Relaxed structures: P4/nmm SmSF(001) on Fm-3m K2S(111)

5 cells of SmSF(001) on 3 of K2S(111), with [110] along [10-1]; the film is strained by −1.0% and −4.8% in the plane and +3.3% along its normal. The learned potential PET-MAD placed the film on the substrate, for up to three pairs of terminations. DFT then relaxed up to 6 Å on each side of the interface, with the rest of the substrate held and the rest of the film rigid, and the same atoms of each slab alone.

The interface (30 F, 30 K, 45 S and 30 Sm atoms), relaxed in r2SCAN+rVV10:
135
Lattice="5.2082 0 0 -2.6041 13.5312 0 0 0 56" pbc="T T F"
K 2.608 1.509 7.327
K 0.004 6.019 7.327
K 2.608 10.53 7.327
S 0.006 3.012 8.379
S 2.61 7.523 8.379
S 0.006 12.033 8.379
K 0.011 0.009 9.46
K 2.615 4.52 9.46
K 0.011 9.03 9.46
K -0.004 3.005 11.58
K 2.6 7.516 11.58
K -0.004 12.026 11.58
S 0 0 12.622
S 2.604 4.51 12.622
S 0 9.021 12.622
K 2.604 1.503 13.685
K 0 6.014 13.685
K 2.604 10.524 13.685
K 0 0 15.811
K 2.604 4.51 15.811
K 0 9.021 15.811
S 2.604 1.503 16.874
S 0 6.014 16.874
S 2.604 10.524 16.874
K 0 3.007 17.937
K 2.604 7.517 17.937
K 0 12.028 17.937
K 2.604 1.503 20.063
K 0 6.014 20.063
K 2.604 10.524 20.063
S 0 3.007 21.127
S 2.604 7.517 21.127
S 0 12.028 21.127
K 2.612 4.514 22.199
K -0.005 9.021 22.211
K 2.603 13.529 22.206
K 0.024 3.011 24.333
K 2.589 7.53 24.355
K -0.006 12.031 24.357
S 0.002 0.009 25.371
S 2.636 4.516 25.357
S -0.029 9.026 25.383
K 2.633 1.53 26.546
K -0.003 5.995 26.549
K 2.586 10.537 26.593
S 3.909 1.125 29.595
S 1.314 3.823 29.572
S 3.947 6.534 29.588
S 1.354 9.243 29.585
S -1.279 11.94 29.573
Sm 1.314 1.123 30.648
Sm 3.926 3.826 30.627
Sm 1.339 6.533 30.65
Sm -1.262 9.242 30.632
Sm 1.325 11.944 30.639
F 0.015 2.474 32.188
F 2.621 2.477 32.188
F 0.028 5.179 32.187
F 2.632 5.178 32.184
F 0.036 7.888 32.186
F 2.643 7.885 32.187
F 0.032 10.592 32.186
F 2.636 10.595 32.189
F 0.017 13.296 32.187
F 2.623 13.298 32.184
Sm 3.93 1.121 33.818
Sm 1.327 3.826 33.817
Sm 3.935 6.532 33.819
Sm 1.331 9.24 33.817
Sm -1.276 11.944 33.819
S 1.328 1.12 34.694
S 3.932 3.826 34.694
S 1.328 6.533 34.694
S -1.276 9.239 34.694
S 1.328 11.945 34.694
S 3.932 1.118 36.766
S 1.328 3.825 36.766
S 3.932 6.531 36.766
S 1.328 9.237 36.766
S -1.276 11.943 36.766
Sm 1.328 1.117 37.685
Sm 3.932 3.824 37.685
Sm 1.328 6.53 37.685
Sm -1.276 9.236 37.685
Sm 1.328 11.942 37.685
F 0.026 2.471 39.272
F 2.629 2.471 39.271
F 0.025 5.177 39.271
F 2.63 5.177 39.272
F 0.026 7.883 39.272
F 2.629 7.883 39.271
F 0.025 10.59 39.271
F 2.63 10.589 39.272
F 0.026 13.296 39.272
F 2.629 13.296 39.271
Sm 3.932 1.119 40.858
Sm 1.328 3.826 40.858
Sm 3.932 6.532 40.858
Sm 1.328 9.238 40.858
Sm -1.276 11.944 40.858
S 1.328 1.12 41.776
S 3.932 3.826 41.776
S 1.328 6.533 41.776
S -1.276 9.239 41.776
S 1.328 11.945 41.776
S 3.932 1.118 43.848
S 1.328 3.825 43.848
S 3.932 6.531 43.848
S 1.328 9.237 43.848
S -1.276 11.943 43.848
Sm 1.327 1.117 44.698
Sm 3.932 3.823 44.698
Sm 1.327 6.53 44.698
Sm -1.277 9.236 44.698
Sm 1.327 11.942 44.698
F 0.029 2.47 46.255
F 2.635 2.476 46.254
F 0.031 5.182 46.254
F 2.633 5.176 46.255
F 0.029 7.883 46.255
F 2.635 7.889 46.254
F 0.031 10.595 46.254
F 2.633 10.589 46.255
F 0.029 13.295 46.255
F 2.635 13.301 46.254
Sm 3.937 1.121 47.793
Sm 1.332 3.827 47.793
Sm 3.937 6.533 47.793
Sm 1.332 9.239 47.793
Sm -1.272 11.946 47.793
S 1.333 1.123 48.772
S 3.937 3.829 48.772
S 1.333 6.535 48.772
S -1.271 9.242 48.772
S 1.333 11.948 48.772

The strained slab of P4/nmm SmSF(001) alone (30 F, 30 S and 30 Sm atoms), relaxed in r2SCAN+rVV10:
90
Lattice="5.2082 0 0 -2.6041 13.5312 0 0 0 33.6" pbc="T T F"
S 3.933 1.12 7.135
S 1.329 3.826 7.135
S 3.933 6.532 7.135
S 1.329 9.239 7.135
S -1.275 11.945 7.135
Sm 1.329 1.12 8.145
Sm 3.933 3.826 8.145
Sm 1.329 6.532 8.145
Sm -1.275 9.239 8.146
Sm 1.329 11.945 8.145
F 0.027 2.473 9.729
F 2.631 2.473 9.729
F 0.027 5.179 9.729
F 2.631 5.179 9.729
F 0.027 7.885 9.729
F 2.631 7.885 9.729
F 0.027 10.592 9.729
F 2.631 10.591 9.729
F 0.027 13.298 9.729
F 2.631 13.298 9.729
Sm 3.933 1.12 11.318
Sm 1.329 3.826 11.318
Sm 3.933 6.532 11.318
Sm 1.329 9.238 11.318
Sm -1.275 11.944 11.318
S 1.329 1.12 12.227
S 3.933 3.826 12.227
S 1.329 6.532 12.227
S -1.275 9.238 12.227
S 1.329 11.945 12.227
S 3.933 1.118 14.299
S 1.329 3.824 14.299
S 3.933 6.53 14.299
S 1.329 9.236 14.299
S -1.275 11.943 14.299
Sm 1.329 1.117 15.217
Sm 3.933 3.823 15.217
Sm 1.329 6.529 15.217
Sm -1.275 9.236 15.217
Sm 1.329 11.942 15.217
F 0.027 2.47 16.805
F 2.63 2.47 16.803
F 0.026 5.177 16.803
F 2.631 5.176 16.805
F 0.027 7.882 16.805
F 2.63 7.883 16.803
F 0.026 10.589 16.803
F 2.631 10.589 16.805
F 0.027 13.295 16.805
F 2.63 13.295 16.803
Sm 3.933 1.119 18.391
Sm 1.329 3.825 18.391
Sm 3.933 6.531 18.391
Sm 1.329 9.238 18.391
Sm -1.275 11.944 18.391
S 1.329 1.12 19.308
S 3.933 3.826 19.308
S 1.329 6.532 19.308
S -1.275 9.238 19.308
S 1.329 11.945 19.308
S 3.933 1.118 21.38
S 1.329 3.824 21.38
S 3.933 6.53 21.38
S 1.329 9.236 21.38
S -1.275 11.943 21.38
Sm 1.328 1.117 22.23
Sm 3.932 3.823 22.23
Sm 1.328 6.529 22.23
Sm -1.276 9.235 22.23
Sm 1.328 11.942 22.23
F 0.03 2.47 23.787
F 2.636 2.476 23.786
F 0.032 5.182 23.786
F 2.634 5.176 23.787
F 0.03 7.882 23.787
F 2.636 7.888 23.786
F 0.032 10.594 23.786
F 2.634 10.588 23.787
F 0.03 13.295 23.787
F 2.636 13.301 23.786
Sm 3.937 1.12 25.326
Sm 1.333 3.826 25.326
Sm 3.937 6.532 25.326
Sm 1.333 9.239 25.326
Sm -1.271 11.945 25.326
S 1.334 1.122 26.305
S 3.938 3.828 26.305
S 1.334 6.535 26.305
S -1.27 9.241 26.305
S 1.334 11.947 26.305
